Relaxed surfaces of BaCu8As4 (I4/m)

Miller indices refer to the conventional cell with roughly a = 10.5 Å, c = 4.0 Å. A slab's termination, or an adsorbate's site, needn't be the most stable one. Unless it was free, the lattice is the bulk crystal's, which may come from another functional.

A (110) slab with O2H added as an adsorbate (16 As, 4 Ba, 32 Cu, 1 H and 2 O atoms), relaxed in RPBE with the first 27 atoms held:
55
Lattice="7.7994 0 0 -2.0764 7.776 0 0 0 30.8709" pbc="T T F"
Ba 0.186 0.048 7.18
Cu 3.863 1.03 7.779
Cu 2.888 4.943 7.776
As 1.987 2.649 7.874
As 0.98 6.477 7.87
As 5.911 1.621 9.108
As 4.914 5.433 9.123
Cu 3.867 3.109 9.374
Cu 2.849 7.018 9.377
Cu 1.46 4.553 9.699
Cu 2.521 0.674 9.757
Cu 0.382 2.188 9.909
Cu -0.642 6.071 9.915
Cu 5.945 3.667 10.671
Cu 4.922 7.561 10.662
Cu 4.701 1.249 11.23
Cu 3.638 5.144 11.215
Cu 2.251 2.687 11.561
Cu 1.218 6.569 11.562
As 0.247 4.23 11.747
As 1.288 0.345 11.782
As 4.332 3.243 12.759
As 3.3 7.125 12.757
Cu 3.338 0.894 13.33
Cu 2.291 4.774 13.324
Ba 7.274 1.948 14.18
Ba -1.551 5.828 14.191
Cu 2.445 6.889 15.039
Cu 3.438 3.008 15.055
As 2.444 0.664 15.6
As 1.4 4.525 15.599
As 5.459 3.544 16.601
As 4.375 7.407 16.701
Cu 4.495 1.213 16.864
Cu 3.427 5.061 16.885
Cu 1.048 6.525 17.075
Cu 2.11 2.645 17.18
Cu 0.827 0.245 17.61
Cu -0.233 4.055 17.691
Cu 6.393 1.612 18.497
Cu 5.276 5.648 18.48
Cu 4.372 3.234 18.707
Cu 3.072 7.066 18.81
Cu 2.878 0.736 19.001
Cu 1.781 4.664 19.089
As -0.219 6.156 19.108
As 0.819 2.3 19.254
As 4.789 1.279 20.481
As 3.718 5.172 20.481
Cu 2.885 2.838 20.563
Cu 1.673 6.712 20.862
Ba -1.879 7.614 21.539
O 0.377 6.808 22.42
H 3.057 0.885 22.627
O 2.364 0.373 23.109

A (110) slab (16 As, 4 Ba and 32 Cu atoms), relaxed in RPBE with the first 27 atoms held:
52
Lattice="7.7994 0 0 -2.0764 7.776 0 0 0 30.8709" pbc="T T F"
Ba 0.186 0.048 7.18
Cu 3.863 1.03 7.779
Cu 2.888 4.943 7.776
As 1.987 2.649 7.874
As 0.98 6.477 7.87
As 5.911 1.621 9.108
As 4.914 5.433 9.123
Cu 3.867 3.109 9.374
Cu 2.849 7.018 9.377
Cu 1.46 4.553 9.699
Cu 2.521 0.674 9.757
Cu 0.382 2.188 9.909
Cu -0.642 6.071 9.915
Cu 5.945 3.667 10.671
Cu 4.922 7.561 10.662
Cu 4.701 1.249 11.23
Cu 3.638 5.144 11.215
Cu 2.251 2.687 11.561
Cu 1.218 6.569 11.562
As 0.247 4.23 11.747
As 1.288 0.345 11.782
As 4.332 3.243 12.759
As 3.3 7.125 12.757
Cu 3.338 0.894 13.33
Cu 2.291 4.774 13.324
Ba 7.274 1.948 14.18
Ba -1.551 5.828 14.191
Cu 2.393 6.886 15.047
Cu 3.443 3.007 15.053
As 2.428 0.655 15.619
As 1.398 4.537 15.616
As 5.484 3.551 16.626
As 4.442 7.434 16.59
Cu 4.512 1.211 16.805
Cu 3.479 5.09 16.809
Cu 1.017 6.527 17.141
Cu 2.085 2.636 17.158
Cu 0.81 0.22 17.709
Cu -0.215 4.112 17.705
Cu 6.373 1.704 18.451
Cu 5.346 5.592 18.462
Cu 3.205 7.104 18.61
Cu 4.275 3.224 18.673
Cu 2.885 0.763 18.993
Cu 1.863 4.673 19
As 0.814 2.346 19.253
As -0.185 6.16 19.268
As 4.748 1.304 20.505
As 3.743 5.13 20.5
Cu 2.841 2.839 20.594
Cu 1.868 6.752 20.592
Ba 5.537 7.732 21.196

A (110) slab with Cl added as an adsorbate (16 As, 4 Ba, 1 Cl and 32 Cu atoms), relaxed in RPBE with the first 27 atoms held:
53
Lattice="7.7994 0 0 -2.0764 7.776 0 0 0 30.8709" pbc="T T F"
Ba 0.186 0.048 7.18
Cu 3.863 1.03 7.779
Cu 2.888 4.943 7.776
As 1.987 2.649 7.874
As 0.98 6.477 7.87
As 5.911 1.621 9.108
As 4.914 5.433 9.123
Cu 3.867 3.109 9.374
Cu 2.849 7.018 9.377
Cu 1.46 4.553 9.699
Cu 2.521 0.674 9.757
Cu 0.382 2.188 9.909
Cu -0.642 6.071 9.915
Cu 5.945 3.667 10.671
Cu 4.922 7.561 10.662
Cu 4.701 1.249 11.23
Cu 3.638 5.144 11.215
Cu 2.251 2.687 11.561
Cu 1.218 6.569 11.562
As 0.247 4.23 11.747
As 1.288 0.345 11.782
As 4.332 3.243 12.759
As 3.3 7.125 12.757
Cu 3.338 0.894 13.33
Cu 2.291 4.774 13.324
Ba 7.274 1.948 14.18
Ba -1.551 5.828 14.191
Cu 2.442 6.889 15.041
Cu 3.441 3.009 15.056
As 2.446 0.668 15.603
As 1.403 4.526 15.599
As 5.468 3.551 16.582
As 4.376 7.409 16.689
Cu 4.494 1.216 16.868
Cu 3.431 5.063 16.887
Cu 1.036 6.523 17.074
Cu 2.119 2.649 17.188
Cu 0.826 0.244 17.608
Cu -0.231 4.065 17.68
Cu 6.405 1.605 18.472
Cu 5.29 5.658 18.462
Cu 4.401 3.24 18.697
Cu 3.06 7.063 18.809
Cu 2.867 0.736 19.011
Cu 1.781 4.672 19.072
As -0.21 6.172 19.128
As 0.816 2.31 19.257
As 4.8 1.286 20.433
Cu 2.894 2.841 20.541
As 3.725 5.161 20.458
Cu 1.664 6.725 20.887
Ba -2.028 7.616 21.43
Cl 0.468 6.793 22.893

A (110) slab with OH added as an adsorbate (16 As, 4 Ba, 32 Cu, 1 H and 1 O atoms), relaxed in RPBE with the first 27 atoms held:
54
Lattice="7.7994 0 0 -2.0764 7.776 0 0 0 30.8709" pbc="T T F"
Ba 0.186 0.048 7.18
Cu 3.863 1.03 7.779
Cu 2.888 4.943 7.776
As 1.987 2.649 7.874
As 0.98 6.477 7.87
As 5.911 1.621 9.108
As 4.914 5.433 9.123
Cu 3.867 3.109 9.374
Cu 2.849 7.018 9.377
Cu 1.46 4.553 9.699
Cu 2.521 0.674 9.757
Cu 0.382 2.188 9.909
Cu -0.642 6.071 9.915
Cu 5.945 3.667 10.671
Cu 4.922 7.561 10.662
Cu 4.701 1.249 11.23
Cu 3.638 5.144 11.215
Cu 2.251 2.687 11.561
Cu 1.218 6.569 11.562
As 0.247 4.23 11.747
As 1.288 0.345 11.782
As 4.332 3.243 12.759
As 3.3 7.125 12.757
Cu 3.338 0.894 13.33
Cu 2.291 4.774 13.324
Ba 7.274 1.948 14.18
Ba -1.551 5.828 14.191
Cu 2.463 6.893 15.04
Cu 3.442 3.009 15.054
As 2.442 0.667 15.599
As 1.402 4.526 15.596
As 5.454 3.546 16.603
As 4.362 7.404 16.721
Cu 4.491 1.215 16.866
Cu 3.424 5.06 16.892
Cu 1.05 6.53 17.06
Cu 2.111 2.648 17.18
Cu 0.819 0.252 17.605
Cu -0.226 4.05 17.672
Cu 6.386 1.601 18.505
Cu 5.257 5.649 18.503
Cu 4.37 3.23 18.707
Cu 3.041 7.062 18.845
Cu 2.869 0.751 18.998
Cu 1.775 4.667 19.085
As -0.219 6.161 19.082
As 0.813 2.308 19.259
As 4.785 1.276 20.474
As 3.683 5.18 20.513
Cu 2.888 2.843 20.565
Cu 1.593 6.733 20.899
Ba -1.904 7.578 21.433
O 0.291 6.929 22.462
H 0.8 7.1 23.268
